Relaxed structures from a DFT study of these cases:
- Sn in place of one Si atom in the top plane of the Si-terminated PtSi(011) surface; axes b < a < c
- Sn in place of one Si atom 1.9 Å below the Si-terminated PtSi(011) surface; axes b < a < c
- Sn in place of one Si atom 3.1 Å below the Si-terminated PtSi(011) surface; axes b < a < c
- Sn in place of one Si atom 5.1 Å below the Si-terminated PtSi(011) surface; axes b < a < c

They can include metastable forms, forms that only their symmetry keeps from distorting, and reference structures, such as a clean host or a free molecule. Many lattices were held, and may come from another functional. Learned potentials proposed many of the starting structures, and made any amorphous part.

A slab (32 Pt, 31 Si and 1 Sn atoms), relaxed in rev-vdW-DF2 with the first 20 atoms held:
64
Lattice="8.9815 0 0 -1.863 8.7861 0 0 0 24.9" pbc="T T F"
Si 0.197 2.176 5.5
Si 5.962 3.749 5.5
Si 3.756 6.569 5.5
Si 0.54 8.143 5.5
Pt 2.426 1.629 6.359
Pt 6.959 1.682 6.359
Pt 5.985 6.022 6.359
Pt 1.537 6.075 6.359
Pt -0.69 4.241 6.709
Pt 3.758 4.189 6.709
Pt -1.664 8.582 6.709
Pt 2.869 8.634 6.709
Si 4.755 2.121 7.567
Si 1.539 3.695 7.567
Si -0.667 6.514 7.567
Si 5.098 8.088 7.567
Si 1.659 0.991 8.597
Si 7.425 2.565 8.597
Si 5.218 5.384 8.597
Si 2.002 6.958 8.597
Pt 3.859 0.466 9.515
Pt 8.396 0.518 9.508
Pt 2.974 4.909 9.509
Pt 7.422 4.86 9.506
Pt 5.194 3.042 9.797
Pt 0.726 3.075 9.799
Pt -0.235 7.438 9.804
Pt 4.285 7.47 9.8
Si 6.168 0.957 10.633
Si 2.97 2.558 10.635
Si 0.745 5.351 10.628
Si 6.529 6.949 10.634
Si -0.145 1.425 11.733
Si 6.619 4.238 11.729
Si 3.415 5.824 11.728
Si 1.198 8.629 11.736
Pt -0.146 3.708 12.609
Pt 4.391 3.757 12.609
Pt 3.419 8.097 12.627
Pt -1.027 8.157 12.636
Pt 2.153 1.918 12.819
Pt 6.626 1.875 12.822
Pt 1.201 6.276 12.811
Pt 5.716 6.299 12.824
Si 4.397 1.454 13.72
Si 2.118 4.174 13.721
Si -1.014 5.862 13.744
Si 5.684 8.553 13.742
Si 7.967 3.172 14.899
Si 4.764 4.758 14.908
Si 2.553 7.545 14.914
Si 1.17 0.313 14.973
Pt 5.667 2.621 15.589
Pt 1.266 2.674 15.617
Pt 0.309 6.989 15.586
Pt 4.814 7.093 15.617
Pt 3.449 0.856 15.813
Pt 7.91 0.903 15.773
Pt 2.522 5.221 15.807
Pt 7.016 5.231 15.811
Si 5.711 0.333 16.735
Si 0.263 4.746 16.736
Si 3.489 3.148 16.766
Sn 7.07 7.562 17.345

A slab (32 Pt, 31 Si and 1 Sn atoms), relaxed in rev-vdW-DF2 with the first 20 atoms held:
64
Lattice="8.9815 0 0 -1.863 8.7861 0 0 0 24.9" pbc="T T F"
Si 0.197 2.176 5.5
Si 5.962 3.749 5.5
Si 3.756 6.569 5.5
Si 0.54 8.143 5.5
Pt 2.426 1.629 6.359
Pt 6.959 1.682 6.359
Pt 5.985 6.022 6.359
Pt 1.537 6.075 6.359
Pt -0.69 4.241 6.709
Pt 3.758 4.189 6.709
Pt -1.664 8.582 6.709
Pt 2.869 8.634 6.709
Si 4.755 2.121 7.567
Si 1.539 3.695 7.567
Si -0.667 6.514 7.567
Si 5.098 8.088 7.567
Si 1.659 0.991 8.597
Si 7.425 2.565 8.597
Si 5.218 5.384 8.597
Si 2.002 6.958 8.597
Pt 3.869 0.467 9.523
Pt 8.386 0.52 9.496
Pt 2.976 4.914 9.511
Pt 7.418 4.852 9.548
Pt 5.196 3.047 9.792
Pt 0.72 3.075 9.812
Pt -0.232 7.435 9.754
Pt 4.283 7.474 9.823
Si 6.165 0.959 10.644
Si 2.98 2.571 10.605
Si 0.741 5.356 10.626
Si 6.515 6.927 10.647
Si -0.147 1.446 11.731
Si 3.411 5.835 11.742
Si 1.187 8.644 11.742
Si 6.634 4.234 11.771
Pt -1.08 8.092 12.436
Pt 4.402 3.783 12.636
Pt -0.14 3.704 12.682
Pt 3.383 8.09 12.691
Pt 6.615 1.874 12.823
Pt 2.181 1.975 12.785
Pt 1.183 6.27 12.808
Pt 5.703 6.288 12.882
Si 4.4 1.485 13.777
Si 2.116 4.199 13.791
Si -0.999 5.876 13.784
Si 5.641 8.562 13.765
Sn 1.259 0.351 14.877
Si 4.799 4.752 14.92
Si 8.02 3.145 14.986
Si 2.554 7.565 14.999
Pt 5.737 2.67 15.654
Pt 0.354 6.875 15.743
Pt 4.839 7.066 15.681
Pt 1.317 2.816 15.776
Pt 7.846 0.851 15.89
Pt 7.034 5.248 15.873
Pt 2.611 5.252 15.881
Pt 3.607 0.917 15.955
Si 5.736 0.308 16.909
Si 3.606 3.222 16.868
Si 0.295 4.728 16.889
Si 7.003 7.507 16.879

A slab (32 Pt, 31 Si and 1 Sn atoms), relaxed in rev-vdW-DF2 with the first 20 atoms held:
64
Lattice="8.9815 0 0 -1.863 8.7861 0 0 0 24.9" pbc="T T F"
Si 0.197 2.176 5.5
Si 5.962 3.749 5.5
Si 3.756 6.569 5.5
Si 0.54 8.143 5.5
Pt 2.426 1.629 6.359
Pt 6.959 1.682 6.359
Pt 5.985 6.022 6.359
Pt 1.537 6.075 6.359
Pt -0.69 4.241 6.709
Pt 3.758 4.189 6.709
Pt -1.664 8.582 6.709
Pt 2.869 8.634 6.709
Si 4.755 2.121 7.567
Si 1.539 3.695 7.567
Si -0.667 6.514 7.567
Si 5.098 8.088 7.567
Si 1.659 0.991 8.597
Si 7.425 2.565 8.597
Si 5.218 5.384 8.597
Si 2.002 6.958 8.597
Pt 8.397 0.52 9.51
Pt 2.97 4.91 9.506
Pt 7.421 4.862 9.526
Pt 3.85 0.463 9.555
Pt 5.179 3.04 9.779
Pt 0.731 3.072 9.813
Pt -0.218 7.438 9.751
Pt 4.285 7.461 9.8
Si 6.16 0.956 10.611
Si 0.746 5.355 10.623
Si 6.546 6.975 10.64
Si 2.962 2.554 10.674
Si 6.612 4.24 11.735
Si 3.398 5.842 11.734
Si -0.15 1.402 11.764
Si 1.16 8.64 11.782
Pt -0.162 3.681 12.645
Pt 4.362 3.76 12.576
Pt -1.078 8.089 12.555
Pt 3.407 8.128 12.625
Pt 2.107 1.897 12.84
Pt 6.577 1.884 12.776
Pt 1.188 6.28 12.8
Pt 5.689 6.313 12.82
Si 4.337 1.461 13.732
Si 2.104 4.161 13.72
Si -1.023 5.848 13.699
Si 5.745 8.613 13.711
Si 4.761 4.794 14.841
Si 8.005 3.153 14.924
Si 2.522 7.63 14.92
Pt 5.677 2.671 15.517
Pt 0.265 7.012 15.508
Pt 4.798 7.106 15.608
Pt 1.258 2.716 15.688
Pt 7.887 0.896 15.801
Pt 7.008 5.231 15.794
Pt 2.549 5.292 15.759
Pt 3.467 0.896 15.896
Si 7.061 7.575 16.392
Si 5.702 0.405 16.719
Si 0.32 4.793 16.684
Si 3.568 3.258 16.758
Sn 1.367 0.633 17.618

A slab (32 Pt, 31 Si and 1 Sn atoms), relaxed in rev-vdW-DF2 with the first 20 atoms held:
64
Lattice="8.9815 0 0 -1.863 8.7861 0 0 0 24.9" pbc="T T F"
Si 0.197 2.176 5.5
Si 5.962 3.749 5.5
Si 3.756 6.569 5.5
Si 0.54 8.143 5.5
Pt 2.426 1.629 6.359
Pt 6.959 1.682 6.359
Pt 5.985 6.022 6.359
Pt 1.537 6.075 6.359
Pt -0.69 4.241 6.709
Pt 3.758 4.189 6.709
Pt -1.664 8.582 6.709
Pt 2.869 8.634 6.709
Si 4.755 2.121 7.567
Si 1.539 3.695 7.567
Si -0.667 6.514 7.567
Si 5.098 8.088 7.567
Si 1.659 0.991 8.597
Si 7.425 2.565 8.597
Si 5.218 5.384 8.597
Si 2.002 6.958 8.597
Pt 3.867 0.465 9.517
Pt 8.4 0.504 9.489
Pt 2.966 4.915 9.508
Pt 7.42 4.862 9.502
Pt 5.189 3.048 9.803
Pt 0.726 3.077 9.794
Pt -0.227 7.432 9.816
Pt 4.286 7.464 9.804
Si 6.156 0.944 10.642
Si 2.978 2.561 10.631
Si 6.532 6.951 10.645
Si 0.739 5.347 10.654
Si -0.129 1.406 11.699
Si 6.629 4.261 11.724
Si 3.397 5.822 11.726
Si 1.187 8.605 11.739
Pt -0.143 3.762 12.623
Pt 4.41 3.841 12.621
Pt 3.427 8.031 12.63
Pt 2.036 1.929 12.744
Pt -1.022 8.127 12.66
Pt 6.755 1.915 12.773
Pt 5.743 6.328 12.839
Pt 1.203 6.25 12.862
Si 2.119 4.137 13.748
Si 5.661 8.569 13.749
Si -1.026 5.83 13.764
Sn 4.402 1.481 13.886
Si 7.913 3.07 14.943
Si 1.2 0.302 14.968
Si 4.759 4.648 14.986
Si 2.519 7.482 15.003
Pt 1.237 2.615 15.642
Pt 0.248 6.938 15.678
Pt 4.802 7.006 15.656
Pt 7.005 5.197 15.849
Pt 7.897 0.782 15.87
Pt 2.488 5.157 15.858
Pt 5.709 2.588 15.979
Pt 3.384 0.755 16.144
Si 0.247 4.64 16.803
Si 7.023 7.492 16.799
Si 5.689 0.227 16.901
Si 3.419 3.104 16.903

A slab (32 Pt, 31 Si and 1 Sn atoms), relaxed in rev-vdW-DF2 with the first 20 atoms held:
64
Lattice="8.9815 0 0 -1.863 8.7861 0 0 0 24.9" pbc="T T F"
Si 0.197 2.176 5.5
Si 5.962 3.749 5.5
Si 3.756 6.569 5.5
Si 0.54 8.143 5.5
Pt 2.426 1.629 6.359
Pt 6.959 1.682 6.359
Pt 5.985 6.022 6.359
Pt 1.537 6.075 6.359
Pt -0.69 4.241 6.709
Pt 3.758 4.189 6.709
Pt -1.664 8.582 6.709
Pt 2.869 8.634 6.709
Si 4.755 2.121 7.567
Si 1.539 3.695 7.567
Si -0.667 6.514 7.567
Si 5.098 8.088 7.567
Si 1.659 0.991 8.597
Si 7.425 2.565 8.597
Si 5.218 5.384 8.597
Si 2.002 6.958 8.597
Pt 3.909 0.53 9.353
Pt 8.401 0.519 9.537
Pt 7.407 4.835 9.538
Pt 2.978 4.933 9.546
Pt 0.733 3.076 9.809
Pt 5.202 3.059 9.838
Pt -0.283 7.391 9.761
Pt 4.297 7.489 9.818
Si 6.181 0.962 10.662
Si 2.974 2.593 10.667
Si 0.73 5.338 10.68
Si 6.51 6.934 10.683
Sn 1.225 8.568 11.719
Si -0.135 1.398 11.782
Si 6.622 4.207 11.763
Si 3.425 5.815 11.783
Pt -0.169 3.666 12.668
Pt 4.398 3.752 12.68
Pt 3.548 8.026 12.788
Pt -1.148 8.117 12.784
Pt 6.622 1.867 12.871
Pt 2.126 1.966 12.895
Pt 1.202 6.157 12.931
Pt 5.738 6.232 12.883
Si 4.418 1.466 13.809
Si 2.14 4.141 13.833
Si -1.025 5.785 13.814
Si 5.68 8.554 13.849
Si 1.212 0.325 15.018
Si 7.98 3.112 14.986
Si 4.772 4.704 14.988
Si 2.552 7.503 15.011
Pt 5.71 2.578 15.706
Pt 1.275 2.651 15.718
Pt 0.279 6.959 15.689
Pt 4.844 7.038 15.707
Pt 3.467 0.829 15.889
Pt 7.94 0.819 15.934
Pt 2.519 5.2 15.912
Pt 7.024 5.212 15.909
Si 5.703 0.3 16.871
Si 3.512 3.121 16.869
Si 0.278 4.69 16.87
Si 7.063 7.507 16.873
